Relaxed structures: Fm-3m Ir(110) on Ccce AuSn4(110)

9 cells of Ir(110) on 2 of AuSn4(110), with [1-11] along [001]; the film is strained by −1.8% and −4.2% in the plane and +2.4% along its normal. The learned potential PET-MAD placed the film on the substrate, for up to three pairs of terminations. DFT then relaxed up to 6 Å on each side of the interface, with the rest of the substrate held and the rest of the film rigid, and the same atoms of each slab alone.

The interface (10 Au, 81 Ir and 40 Sn atoms), relaxed in r2SCAN+rVV10:
131
Lattice="6.5157 0 0 0 13.4901 0 0 0 40.32" pbc="T T F"
Sn 1.529 2.936 7.413
Sn 1.529 9.681 7.413
Sn 5.101 2.97 8.239
Sn 5.101 9.715 8.239
Sn 5.343 5.984 8.458
Sn 5.343 12.729 8.458
Au 3.193 1.016 8.618
Au 3.193 7.761 8.618
Sn 1.935 5.393 9.167
Sn 1.935 12.138 9.167
Sn 0.95 1.97 10.176
Sn 0.95 8.716 10.176
Sn 4.46 1.516 11.1
Sn 4.208 4.496 11.104
Au 6.494 6.22 11.144
Sn 4.46 8.261 11.1
Sn 4.208 11.241 11.104
Au 6.494 12.966 11.144
Sn 1.076 3.949 12.358
Sn 1.076 10.694 12.358
Sn 2.177 0.416 12.825
Sn 2.177 7.161 12.825
Sn 5.435 6.615 13.814
Sn 5.435 13.36 13.814
Au 3.258 4.745 14
Au 3.258 11.49 14
Sn 5.435 2.876 14.187
Sn 5.435 9.621 14.187
Sn 2.177 2.329 15.175
Sn 2.177 9.074 15.175
Sn 0.989 5.406 15.618
Sn 1.083 12.352 15.727
Sn 4.503 12 16.572
Au 6.354 3.235 16.844
Sn 3.98 4.802 16.972
Sn 4.407 7.966 17.135
Au 6.449 10.036 17.065
Sn 4.179 1.438 17.208
Sn 0.999 7.48 17.599
Sn 0.842 0.876 17.863
Sn 2.533 10.413 18.076
Sn 0.482 4.008 19.511
Au 2.903 1.158 19.575
Sn 5.218 6.469 19.64
Au 3.761 8.828 20.032
Sn 6.076 10.28 20.167
Sn 3.667 3.926 20.298
Sn 5.817 0.918 20.383
Sn 1.633 7.113 20.411
Sn 2.146 11.955 20.403
Ir 6.004 3.309 21.873
Ir 1.637 4.833 21.867
Ir 3.831 6.349 21.922
Ir 5.979 7.884 21.864
Ir 1.657 9.412 21.904
Ir 1.655 0.438 21.999
Ir 3.818 1.836 22.025
Ir 3.888 10.83 21.998
Ir 6.044 12.318 21.958
Ir 1.649 2.636 23.347
Ir 3.837 4.121 23.319
Ir 5.998 5.605 23.286
Ir 1.645 7.115 23.31
Ir 3.838 8.597 23.341
Ir 3.864 13.075 23.324
Ir 6.012 1.109 23.368
Ir 6.035 10.079 23.35
Ir 1.679 11.615 23.365
Ir 1.674 0.367 24.725
Ir 3.832 1.87 24.718
Ir 6 3.377 24.696
Ir 1.657 4.88 24.688
Ir 3.83 6.354 24.705
Ir 6.011 7.838 24.71
Ir 1.677 9.346 24.714
Ir 3.849 10.841 24.732
Ir 6.016 12.344 24.722
Ir 6.006 1.117 26.112
Ir 1.66 2.62 26.106
Ir 3.834 4.112 26.117
Ir 6.01 5.606 26.107
Ir 1.668 7.104 26.122
Ir 3.842 8.599 26.108
Ir 6.018 10.096 26.115
Ir 1.67 11.604 26.121
Ir 3.84 13.103 26.115
Ir 1.667 0.362 27.503
Ir 3.839 1.861 27.503
Ir 6.011 3.36 27.503
Ir 1.667 4.859 27.503
Ir 3.839 6.358 27.503
Ir 6.011 7.857 27.503
Ir 1.667 9.356 27.503
Ir 3.839 10.855 27.503
Ir 6.011 12.354 27.503
Ir 6.011 1.112 28.847
Ir 1.667 2.611 28.847
Ir 3.839 4.109 28.847
Ir 6.011 5.608 28.847
Ir 1.667 7.107 28.847
Ir 3.839 8.606 28.847
Ir 6.011 10.105 28.847
Ir 1.667 11.604 28.847
Ir 3.839 13.103 28.847
Ir 1.667 0.362 30.249
Ir 3.839 1.861 30.249
Ir 6.011 3.36 30.249
Ir 1.667 4.859 30.249
Ir 3.839 6.358 30.249
Ir 6.011 7.857 30.249
Ir 1.667 9.356 30.249
Ir 3.839 10.854 30.249
Ir 6.011 12.353 30.249
Ir 6.013 1.112 31.669
Ir 1.67 2.611 31.669
Ir 3.841 4.11 31.669
Ir 6.013 5.609 31.669
Ir 1.67 7.108 31.669
Ir 3.841 8.607 31.669
Ir 6.013 10.106 31.669
Ir 1.67 11.605 31.669
Ir 3.841 13.104 31.669
Ir 1.672 0.364 32.93
Ir 3.844 1.863 32.93
Ir 6.016 3.362 32.93
Ir 1.672 4.861 32.93
Ir 3.844 6.36 32.93
Ir 6.016 7.859 32.93
Ir 1.672 9.357 32.93
Ir 3.844 10.856 32.93
Ir 6.016 12.355 32.93

The slab of Ccce AuSn4(110) alone (10 Au and 40 Sn atoms), relaxed in r2SCAN+rVV10:
50
Lattice="6.5157 0 0 0 13.4901 0 0 0 26.88" pbc="T T F"
Sn 1.529 2.936 6.847
Sn 1.529 9.681 6.847
Sn 5.101 2.97 7.673
Sn 5.101 9.715 7.673
Sn 5.343 5.984 7.892
Sn 5.343 12.729 7.892
Au 3.193 1.016 8.052
Au 3.193 7.761 8.052
Sn 1.935 5.393 8.601
Sn 1.935 12.138 8.601
Sn 0.95 1.97 9.61
Sn 0.95 8.716 9.61
Sn 4.46 1.516 10.534
Sn 4.208 4.496 10.538
Sn 4.46 8.261 10.534
Sn 4.208 11.241 10.538
Au 6.494 6.22 10.578
Au 6.494 12.966 10.578
Sn 1.076 3.949 11.792
Sn 1.076 10.694 11.792
Sn 2.177 0.416 12.26
Sn 2.177 7.161 12.26
Sn 5.435 6.615 13.248
Sn 5.435 13.36 13.248
Au 3.258 4.745 13.434
Au 3.258 11.49 13.434
Sn 5.435 2.876 13.621
Sn 5.435 9.621 13.621
Sn 2.177 2.329 14.609
Sn 2.177 9.074 14.609
Sn 1.069 5.563 15.099
Sn 1.069 12.307 15.099
Sn 4.499 1.22 16.34
Au 6.506 3.281 16.307
Sn 4.217 4.977 16.327
Sn 4.499 7.965 16.34
Au 6.506 10.026 16.307
Sn 4.217 11.722 16.328
Sn 0.986 0.798 17.275
Sn 0.986 7.543 17.275
Sn 1.955 4.1 18.312
Sn 1.955 10.846 18.312
Au 3.234 1.74 18.833
Au 3.233 8.485 18.834
Sn 5.393 3.516 19.018
Sn 5.393 10.26 19.018
Sn 5.121 6.505 19.228
Sn 5.121 13.249 19.228
Sn 1.527 6.53 20.023
Sn 1.527 13.276 20.023

The strained slab of Fm-3m Ir(110) alone (81 Ir atoms), relaxed in r2SCAN+rVV10:
81
Lattice="6.5157 0 0 0 13.4901 0 0 0 24" pbc="T T F"
Ir 1.678 0.362 6.56
Ir 3.85 1.861 6.56
Ir 6.022 3.36 6.56
Ir 1.678 4.859 6.56
Ir 3.85 6.358 6.56
Ir 6.022 7.857 6.56
Ir 1.678 9.356 6.56
Ir 3.85 10.855 6.56
Ir 6.022 12.354 6.56
Ir 6.021 1.111 7.821
Ir 1.678 2.61 7.821
Ir 3.849 4.109 7.821
Ir 6.021 5.608 7.821
Ir 1.677 7.107 7.821
Ir 3.85 8.606 7.821
Ir 6.021 10.105 7.821
Ir 1.677 11.604 7.821
Ir 3.849 13.103 7.821
Ir 1.677 0.363 9.245
Ir 3.849 1.862 9.245
Ir 6.021 3.36 9.246
Ir 1.677 4.859 9.246
Ir 3.849 6.358 9.245
Ir 6.021 7.857 9.246
Ir 1.677 9.356 9.246
Ir 3.849 10.855 9.245
Ir 6.021 12.354 9.245
Ir 6.021 1.112 10.641
Ir 1.677 2.611 10.641
Ir 3.849 4.11 10.641
Ir 6.021 5.609 10.641
Ir 1.677 7.108 10.641
Ir 3.849 8.607 10.641
Ir 6.021 10.106 10.641
Ir 1.677 11.604 10.641
Ir 3.849 13.103 10.641
Ir 1.677 0.363 12.011
Ir 3.849 1.862 12.011
Ir 6.021 3.361 12.011
Ir 1.677 4.86 12.011
Ir 3.849 6.358 12.011
Ir 6.021 7.857 12.011
Ir 1.677 9.356 12.011
Ir 3.849 10.855 12.011
Ir 6.021 12.354 12.011
Ir 6.02 1.112 13.355
Ir 1.676 2.611 13.355
Ir 3.848 4.11 13.355
Ir 6.02 5.609 13.355
Ir 1.676 7.108 13.355
Ir 3.848 8.607 13.355
Ir 6.02 10.106 13.355
Ir 1.676 11.605 13.355
Ir 3.848 13.104 13.355
Ir 1.677 0.363 14.757
Ir 3.849 1.862 14.757
Ir 6.02 3.361 14.757
Ir 1.677 4.859 14.757
Ir 3.849 6.358 14.757
Ir 6.02 7.857 14.757
Ir 1.677 9.356 14.757
Ir 3.849 10.855 14.757
Ir 6.02 12.354 14.757
Ir 6.023 1.113 16.177
Ir 1.679 2.612 16.177
Ir 3.851 4.111 16.177
Ir 6.023 5.61 16.177
Ir 1.679 7.109 16.177
Ir 3.851 8.608 16.177
Ir 6.023 10.107 16.177
Ir 1.679 11.605 16.177
Ir 3.851 13.104 16.177
Ir 1.682 0.365 17.438
Ir 3.854 1.864 17.438
Ir 6.026 3.363 17.438
Ir 1.682 4.861 17.438
Ir 3.854 6.36 17.438
Ir 6.026 7.859 17.438
Ir 1.682 9.358 17.438
Ir 3.854 10.857 17.438
Ir 6.026 12.356 17.438

The interface (10 Au, 81 Ir and 40 Sn atoms), relaxed in r2SCAN+rVV10:
131
Lattice="6.5157 0 0 0 13.4901 0 0 0 40.32" pbc="T T F"
Sn 0.916 0.757 7.282
Sn 0.916 7.502 7.282
Sn 5.183 2.618 8.316
Sn 5.183 9.363 8.316
Sn 5.395 5.728 8.742
Sn 5.395 12.473 8.742
Au 3.197 0.753 8.878
Au 3.197 7.498 8.878
Sn 1.832 5.141 9.58
Sn 1.832 11.886 9.58
Sn 0.987 1.933 10.184
Sn 0.987 8.678 10.184
Sn 4.486 1.45 11.252
Sn 4.486 8.195 11.252
Sn 4.244 4.429 11.539
Au 6.497 6.219 11.484
Sn 4.244 11.174 11.539
Au 6.497 12.964 11.484
Sn 1.102 3.873 12.576
Sn 1.102 10.618 12.576
Sn 2.177 0.416 13.094
Sn 2.177 7.161 13.094
Sn 5.435 6.615 14.082
Sn 5.435 13.36 14.082
Au 3.258 4.745 14.269
Au 3.258 11.49 14.269
Sn 5.435 2.876 14.455
Sn 5.435 9.621 14.455
Sn 2.177 2.329 15.443
Sn 2.177 9.074 15.443
Sn 1.069 12.315 15.85
Sn 1.062 5.455 15.891
Au 6.47 10.113 17.048
Au 6.302 3.33 17.109
Sn 4.001 5.03 17.23
Sn 4.301 8.042 17.28
Sn 4.078 11.514 17.309
Sn 4.318 1.08 17.355
Sn 0.8 7.565 17.913
Sn 1.131 0.855 18.01
Au 2.853 7.986 19.586
Sn 1.11 10.903 19.568
Au 3.04 13.075 19.631
Sn 5.116 2.7 19.749
Sn 0.53 5.168 19.741
Sn 3.986 10.278 20.44
Sn 1.918 2.399 20.542
Sn 3.877 5.546 20.477
Sn 5.922 13.207 20.462
Sn 6.313 8.292 20.609
Ir 6.212 10.828 21.933
Ir 1.866 9.298 22.006
Ir 1.828 0.23 22.125
Ir 6.18 1.803 22.074
Ir 3.993 3.263 22.097
Ir 1.806 4.757 22.075
Ir 6.12 6.177 22.101
Ir 3.989 7.773 22.114
Ir 3.977 12.313 22.151
Ir 1.811 7.023 23.433
Ir 3.995 1.039 23.499
Ir 1.815 2.515 23.497
Ir 6.156 4.007 23.517
Ir 3.978 5.515 23.503
Ir 6.174 8.529 23.468
Ir 4.007 10.031 23.485
Ir 1.808 11.489 23.473
Ir 6.172 13.01 23.488
Ir 3.993 7.775 24.842
Ir 1.822 9.26 24.838
Ir 1.82 0.269 24.859
Ir 6.16 1.764 24.864
Ir 3.985 3.273 24.868
Ir 1.811 4.771 24.853
Ir 6.162 6.28 24.851
Ir 6.166 10.757 24.854
Ir 3.994 12.261 24.856
Ir 1.821 7.021 26.249
Ir 3.99 1.019 26.264
Ir 1.818 2.523 26.271
Ir 6.162 4.026 26.257
Ir 3.987 5.525 26.262
Ir 6.166 8.514 26.266
Ir 3.994 10.017 26.263
Ir 1.818 11.511 26.252
Ir 6.162 13.009 26.26
Ir 1.819 0.273 27.649
Ir 6.162 1.772 27.649
Ir 3.99 3.271 27.649
Ir 1.819 4.77 27.649
Ir 6.162 6.269 27.649
Ir 3.99 7.767 27.649
Ir 1.819 9.266 27.649
Ir 6.162 10.765 27.649
Ir 3.99 12.264 27.649
Ir 3.99 1.022 28.993
Ir 1.818 2.521 28.993
Ir 6.162 4.02 28.993
Ir 3.99 5.519 28.993
Ir 1.818 7.018 28.993
Ir 6.162 8.517 28.993
Ir 3.99 10.016 28.993
Ir 1.818 11.515 28.993
Ir 6.162 13.014 28.993
Ir 1.818 0.273 30.395
Ir 6.162 1.772 30.395
Ir 3.99 3.271 30.395
Ir 1.818 4.77 30.395
Ir 6.162 6.269 30.395
Ir 3.99 7.768 30.395
Ir 1.818 9.267 30.395
Ir 6.162 10.765 30.395
Ir 3.99 12.264 30.395
Ir 3.993 1.022 31.815
Ir 1.821 2.521 31.815
Ir 6.165 4.019 31.815
Ir 3.993 5.518 31.815
Ir 1.821 7.017 31.815
Ir 6.165 8.516 31.815
Ir 3.993 10.015 31.815
Ir 1.821 11.514 31.815
Ir 6.165 13.013 31.815
Ir 1.823 0.271 33.076
Ir 6.167 1.77 33.076
Ir 3.995 3.269 33.076
Ir 1.823 4.768 33.076
Ir 6.167 6.267 33.076
Ir 3.995 7.766 33.076
Ir 1.823 9.264 33.076
Ir 6.167 10.763 33.076
Ir 3.995 12.262 33.076

The slab of Ccce AuSn4(110) alone (10 Au and 40 Sn atoms), relaxed in r2SCAN+rVV10:
50
Lattice="6.5157 0 0 0 13.4901 0 0 0 28" pbc="T T F"
Sn 0.916 0.757 7.015
Sn 0.916 7.502 7.015
Sn 5.183 2.618 8.049
Sn 5.183 9.363 8.049
Sn 5.395 5.728 8.475
Sn 5.395 12.473 8.475
Au 3.197 0.753 8.61
Au 3.197 7.498 8.61
Sn 1.832 5.141 9.313
Sn 1.832 11.886 9.313
Sn 0.987 1.933 9.916
Sn 0.987 8.678 9.916
Sn 4.486 1.45 10.984
Sn 4.486 8.195 10.984
Au 6.497 6.219 11.216
Au 6.497 12.964 11.216
Sn 4.244 4.429 11.271
Sn 4.244 11.174 11.271
Sn 1.102 3.873 12.308
Sn 1.102 10.618 12.308
Sn 2.177 0.416 12.827
Sn 2.177 7.161 12.827
Sn 5.435 6.615 13.815
Sn 5.435 13.36 13.815
Au 3.258 4.745 14.001
Au 3.258 11.49 14.001
Sn 5.435 2.876 14.188
Sn 5.435 9.621 14.188
Sn 2.177 2.329 15.176
Sn 2.177 9.074 15.176
Sn 1.085 5.6 15.68
Sn 1.085 12.345 15.68
Sn 4.249 4.998 16.722
Sn 4.249 11.743 16.722
Au 0 3.257 16.805
Au 0 10.002 16.805
Sn 4.522 1.215 17.044
Sn 4.522 7.96 17.044
Sn 1.001 0.811 18.081
Sn 1.001 7.556 18.082
Sn 1.891 4.22 18.72
Sn 1.891 10.965 18.72
Au 3.267 1.888 19.435
Au 3.267 8.633 19.435
Sn 5.472 3.726 19.575
Sn 5.471 10.471 19.575
Sn 5.263 0.054 20.055
Sn 5.263 6.799 20.055
Sn 0.969 1.914 21.016
Sn 0.968 8.659 21.016

The interface (10 Au, 81 Ir and 40 Sn atoms), relaxed in r2SCAN+rVV10:
131
Lattice="6.5157 0 0 0 13.4901 0 0 0 40.32" pbc="T T F"
Sn 1.847 4.905 7.314
Sn 1.847 11.65 7.314
Sn 1.723 1.408 7.883
Sn 1.723 8.153 7.883
Sn 4.633 1.388 8.808
Sn 4.633 8.133 8.808
Sn 4.309 4.395 9.024
Sn 4.309 11.14 9.024
Au 0.018 6.116 9.104
Au 0.018 12.861 9.104
Sn 1.187 3.675 10.046
Sn 1.187 10.421 10.046
Sn 2.264 0.385 10.715
Sn 2.264 7.13 10.715
Sn 5.36 6.606 11.607
Sn 5.36 13.351 11.607
Au 3.261 4.67 11.759
Au 3.261 11.415 11.759
Sn 5.423 2.844 11.869
Sn 5.423 9.589 11.869
Sn 2.177 2.329 12.965
Sn 2.177 9.074 12.965
Sn 1.081 5.58 13.473
Sn 1.081 12.325 13.473
Sn 4.339 5.033 14.461
Sn 4.339 11.778 14.461
Au 0 3.163 14.648
Au 0 9.909 14.648
Sn 4.339 1.294 14.834
Sn 4.339 8.039 14.834
Sn 1.146 7.611 15.702
Sn 1.091 0.618 15.979
Sn 2.211 3.846 16.299
Sn 2.186 11.001 16.639
Sn 5.376 6.237 17.162
Au 3.298 8.543 17.339
Sn 5.711 10.106 17.438
Au 3.32 1.579 17.497
Sn 5.802 3.083 17.684
Sn 5.253 13.099 17.68
Sn 2.095 6.081 18.199
Au 0.14 1.019 19.6
Au 6.291 6.434 19.684
Sn 1.722 12.075 19.68
Sn 4.012 4.529 19.783
Sn 4.268 8.263 19.843
Sn 3.244 1.292 20.36
Sn 0.809 3.954 20.478
Sn 1.069 8.759 20.472
Sn 5.116 11.593 20.47
Ir 5.278 0.446 22.03
Ir 3.077 3.432 22.019
Ir 0.888 10.963 22.003
Ir 3.057 12.454 21.992
Ir 0.925 1.865 22.093
Ir 5.279 4.946 22.067
Ir 0.935 6.408 22.141
Ir 3.073 7.895 22.111
Ir 5.25 9.403 22.052
Ir 3.1 1.171 23.44
Ir 5.262 2.683 23.42
Ir 3.098 5.675 23.441
Ir 5.257 7.166 23.442
Ir 3.073 10.185 23.406
Ir 5.251 11.675 23.437
Ir 0.928 4.159 23.471
Ir 0.905 8.685 23.454
Ir 0.917 13.153 23.46
Ir 5.259 0.426 24.807
Ir 0.924 1.92 24.82
Ir 3.098 3.422 24.813
Ir 5.263 4.916 24.828
Ir 0.918 6.424 24.831
Ir 3.089 7.934 24.83
Ir 5.253 9.427 24.808
Ir 0.913 10.917 24.815
Ir 3.092 12.413 24.811
Ir 3.092 1.173 26.222
Ir 5.263 2.673 26.221
Ir 0.923 4.168 26.231
Ir 3.094 5.673 26.219
Ir 5.261 7.173 26.223
Ir 0.914 8.674 26.232
Ir 3.086 10.171 26.219
Ir 5.258 11.671 26.227
Ir 0.918 13.166 26.222
Ir 5.262 0.427 27.612
Ir 0.918 1.926 27.612
Ir 3.09 3.424 27.612
Ir 5.262 4.923 27.612
Ir 0.918 6.422 27.612
Ir 3.09 7.921 27.612
Ir 5.262 9.42 27.612
Ir 0.918 10.919 27.612
Ir 3.09 12.418 27.612
Ir 3.09 1.176 28.956
Ir 5.262 2.675 28.956
Ir 0.918 4.174 28.956
Ir 3.09 5.673 28.956
Ir 5.262 7.172 28.956
Ir 0.918 8.671 28.956
Ir 3.09 10.17 28.956
Ir 5.262 11.668 28.956
Ir 0.918 13.167 28.956
Ir 5.262 0.427 30.358
Ir 0.918 1.925 30.358
Ir 3.09 3.424 30.358
Ir 5.262 4.923 30.358
Ir 0.918 6.422 30.358
Ir 3.09 7.921 30.358
Ir 5.262 9.42 30.358
Ir 0.918 10.919 30.358
Ir 3.09 12.418 30.358
Ir 3.092 1.177 31.778
Ir 5.264 2.676 31.778
Ir 0.92 4.175 31.778
Ir 3.092 5.674 31.778
Ir 5.264 7.173 31.778
Ir 0.92 8.671 31.778
Ir 3.092 10.17 31.778
Ir 5.264 11.669 31.778
Ir 0.92 13.168 31.778
Ir 5.267 0.429 33.039
Ir 0.923 1.927 33.039
Ir 3.095 3.426 33.039
Ir 5.267 4.925 33.039
Ir 0.923 6.424 33.039
Ir 3.095 7.923 33.039
Ir 5.267 9.422 33.039
Ir 0.923 10.921 33.039
Ir 3.095 12.42 33.039

The slab of Ccce AuSn4(110) alone (10 Au and 40 Sn atoms), relaxed in r2SCAN+rVV10:
50
Lattice="6.5157 0 0 0 13.4901 0 0 0 26.88" pbc="T T F"
Sn 1.847 4.905 6.893
Sn 1.847 11.65 6.893
Sn 1.723 1.408 7.462
Sn 1.723 8.153 7.462
Sn 4.633 1.388 8.387
Sn 4.633 8.133 8.387
Sn 4.309 4.395 8.603
Sn 4.309 11.14 8.603
Au 0.018 6.116 8.683
Au 0.018 12.861 8.683
Sn 1.187 3.675 9.625
Sn 1.187 10.421 9.625
Sn 2.264 0.385 10.294
Sn 2.264 7.13 10.294
Sn 5.36 6.606 11.186
Sn 5.36 13.351 11.186
Au 3.261 4.67 11.338
Au 3.261 11.415 11.338
Sn 5.423 2.844 11.448
Sn 5.423 9.589 11.448
Sn 2.177 2.329 12.544
Sn 2.177 9.074 12.544
Sn 1.081 5.58 13.052
Sn 1.081 12.325 13.052
Sn 4.339 5.033 14.04
Sn 4.339 11.778 14.04
Au 0 3.163 14.227
Au 0 9.909 14.227
Sn 4.339 1.294 14.413
Sn 4.339 8.039 14.413
Sn 1.116 0.794 15.429
Sn 1.116 7.54 15.429
Sn 2.178 4.172 16.02
Sn 2.179 10.917 16.02
Au 3.284 1.733 17.005
Sn 5.221 6.422 17.025
Au 3.284 8.478 17.006
Sn 5.22 13.167 17.025
Sn 5.608 3.479 17.082
Sn 5.609 10.224 17.082
Sn 2.373 5.952 18.542
Sn 2.373 12.696 18.543
Sn 1.556 2.765 19.052
Sn 1.556 9.509 19.053
Au 0.094 0.496 19.336
Au 0.094 7.241 19.337
Sn 4.476 2.238 19.707
Sn 4.476 8.984 19.708
Sn 4.887 5.199 19.963
Sn 4.887 11.944 19.964
